Relaxed point defects in TiCaN2 (I-42d)

Each is one defect in a periodic cell, named by the atoms that it adds and removes. Nearby atoms may have rearranged, and its site needn't be the most stable one. Unless it was free, the lattice is the bulk crystal's, which may come from another functional.

One N vacancy (Ca16N31Ti16, net moment 1 μB), relaxed in r2SCAN:
63
Lattice="-10.756 0 0 0 -10.756 0 5.378 5.378 7.9097" pbc="T T T"
Ti -5.32 -5.407 0.048
Ca -2.72 -8.02 0.111
Ca -8.07 -2.677 0.119
Ti -0.004 -0.024 0.1
N -6.276 -1.339 0.893
N -4.443 -9.412 0.989
N -0.98 -6.639 1.018
N -9.843 -4.034 0.989
N -4.328 -4.034 0.989
N -0.98 -1.428 0.96
N -6.276 -6.728 1.084
Ti -0.004 -8.043 1.878
Ca -8.07 -5.39 1.858
Ti -5.32 -2.66 1.93
Ca -2.72 -0.047 1.866
Ti -5.354 -8.109 2.04
Ti -0.005 -2.704 2.011
Ca -2.634 -5.323 2.147
Ca -7.949 -0.058 2.063
N 1.439 -7.218 2.798
N -6.73 -3.622 2.81
N -1.366 1.72 2.82
N -3.999 -7.128 2.984
N -4.03 -1.72 3
N 1.352 -1.741 2.977
N -1.263 -3.627 3.129
N -6.665 1.674 3.065
Ca -5.413 -5.369 3.792
Ti -2.627 -8.08 3.925
Ca 0.095 -5.47 3.949
Ti -8.029 -2.721 3.897
Ca -0.01 0.061 3.89
Ti -2.687 -2.663 4.005
Ti -8.034 2.669 3.961
Ca -5.304 -0.004 4.165
N -1.696 -6.728 4.936
N -3.67 -4.071 4.906
N 1.826 -4.087 4.881
N -7.103 -1.376 4.894
N -7.074 -6.717 4.951
N -1.725 -1.313 4.993
N -3.552 1.398 5.006
N 1.708 1.382 4.982
Ca 0.074 -2.685 5.722
Ti -2.656 -5.358 5.926
Ti 2.691 -0.026 5.882
Ca -5.283 2.781 5.938
Ti 2.751 -5.365 5.962
Ca -5.388 -2.75 5.997
Ti -2.651 0.032 5.99
Ca -0.035 2.68 6.095
N -1.287 -4.363 6.822
N 4.115 0.938 6.758
N 1.348 -0.969 6.887
N -4.026 -0.948 6.91
N 1.379 4.439 6.903
N 4.012 -4.409 7.067
N -1.352 0.933 7.077
N -3.939 4.529 7.089
Ca 2.744 2.634 7.74
Ti 0.024 -5.336 7.847
Ca -2.571 -2.631 7.824
Ti -5.383 0.015 7.876
